Relaxed crystal structures

BaZnIn3 (I4mm), relaxed in r2SCAN:
{"group": "I4mm", "cell": {"a": 4.78, "c": 12.001}, "sites": [["Ba", "2a", 0, 0, 0], ["Zn", "2a", 0, 0, 0.3857], ["In", "2a", 0, 0, 0.6103], ["In", "4b", 0, 0.5, 0.2615]]}

BaPtSn3 (I4mm), relaxed in r2SCAN:
{"group": "I4mm", "cell": {"a": 4.929, "c": 11.177}, "sites": [["Ba", "2a", 0, 0, 0], ["Pt", "2a", 0, 0, 0.3472], ["Sn", "2a", 0, 0, 0.584], ["Sn", "4b", 0, 0.5, 0.2484]]}

BaAg2InSn (I4mm), relaxed in r2SCAN:
{"group": "I4mm", "cell": {"a": 4.927, "c": 11.192}, "sites": [["Ba", "2a", 0, 0, 0], ["Sn", "2a", 0, 0, 0.373], ["In", "2a", 0, 0, 0.6317], ["Ag", "4b", 0, 0.5, 0.2542]]}

BaAgIn2Bi (I4mm), relaxed in r2SCAN:
{"group": "I4mm", "cell": {"a": 5.028, "c": 11.97}, "sites": [["Ba", "2a", 0, 0, 0], ["Ag", "2a", 0, 0, 0.3518], ["Bi", "2a", 0, 0, 0.5912], ["In", "4b", 0, 0.5, 0.2555]]}

BaPdPtIn2 (I4mm), relaxed in LDA:
{"group": "I4mm", "cell": {"a": 4.467, "c": 11.498}, "sites": [["Ba", "2a", 0, 0, 0], ["Pd", "2a", 0, 0, 0.3807], ["Pt", "2a", 0, 0, 0.6122], ["In", "4b", 0, 0.5, 0.2482]]}

BaPtIn3 (I4mm), relaxed in r2SCAN:
{"group": "I4mm", "cell": {"a": 4.807, "c": 11.688}, "sites": [["Ba", "2a", 0, 0, 0], ["Pt", "2a", 0, 0, 0.3712], ["In", "2a", 0, 0, 0.6002], ["In", "4b", 0, 0.5, 0.2599]]}

BaPdPtZn2 (I4mm), relaxed in LDA:
{"group": "I4mm", "cell": {"a": 4.279, "c": 10.763}, "sites": [["Ba", "2a", 0, 0, 0], ["Pd", "2a", 0, 0, 0.3749], ["Pt", "2a", 0, 0, 0.6242], ["Zn", "4b", 0, 0.5, 0.2493]]}

BaPtAg3 (I4mm), relaxed in r2SCAN:
{"group": "I4mm", "cell": {"a": 4.315, "c": 12.504}, "sites": [["Ba", "2a", 0, 0, 0], ["Pt", "2a", 0, 0, 0.415], ["Ag", "2a", 0, 0, 0.629], ["Ag", "4b", 0, 0.5, 0.2708]]}

BaPdAg3 (I4mm), relaxed in r2SCAN:
{"group": "I4mm", "cell": {"a": 4.354, "c": 12.313}, "sites": [["Ba", "2a", 0, 0, 0], ["Pd", "2a", 0, 0, 0.4066], ["Ag", "2a", 0, 0, 0.6252], ["Ag", "4b", 0, 0.5, 0.2664]]}

BaAg3Sn (I4mm), relaxed in r2SCAN:
{"group": "I4mm", "cell": {"a": 5.02, "c": 10.371}, "sites": [["Ba", "2a", 0, 0, 0], ["Sn", "2a", 0, 0, 0.3651], ["Ag", "2a", 0, 0, 0.6324], ["Ag", "4b", 0, 0.5, 0.2558]]}

BaAg2SnGe (I4mm), relaxed in LDA:
{"group": "I4mm", "cell": {"a": 4.617, "c": 10.878}, "sites": [["Ba", "2a", 0, 0, 0], ["Ge", "2a", 0, 0, 0.3755], ["Sn", "2a", 0, 0, 0.6233], ["Ag", "4b", 0, 0.5, 0.2605]]}

BaMg2PdPt (I4mm), relaxed in LDA:
{"group": "I4mm", "cell": {"a": 4.284, "c": 11.775}, "sites": [["Ba", "2a", 0, 0, 0], ["Pd", "2a", 0, 0, 0.384], ["Pt", "2a", 0, 0, 0.6129], ["Mg", "4b", 0, 0.5, 0.2473]]}

BaPtSn2Bi (I4mm), relaxed in LDA:
{"group": "I4mm", "cell": {"a": 4.978, "c": 10.915}, "sites": [["Ba", "2a", 0, 0, 0], ["Pt", "2a", 0, 0, 0.3275], ["Bi", "2a", 0, 0, 0.5767], ["Sn", "4b", 0, 0.5, 0.245]]}

BaPdSn2Bi (I4mm), relaxed in r2SCAN:
{"group": "I4mm", "cell": {"a": 5.063, "c": 11.195}, "sites": [["Ba", "2a", 0, 0, 0], ["Pd", "2a", 0, 0, 0.3291], ["Bi", "2a", 0, 0, 0.5788], ["Sn", "4b", 0, 0.5, 0.2468]]}

BaNiSn2Bi (I4mm), relaxed in r2SCAN:
{"group": "I4mm", "cell": {"a": 4.937, "c": 11.032}, "sites": [["Ba", "2a", 0, 0, 0], ["Ni", "2a", 0, 0, 0.3211], ["Bi", "2a", 0, 0, 0.5636], ["Sn", "4b", 0, 0.5, 0.247]]}

BaAgSn3 (I4mm), relaxed in r2SCAN:
{"group": "I4mm", "cell": {"a": 5.048, "c": 11.399}, "sites": [["Ba", "2a", 0, 0, 0], ["Ag", "2a", 0, 0, 0.3609], ["Sn", "2a", 0, 0, 0.6031], ["Sn", "4b", 0, 0.5, 0.2492]]}
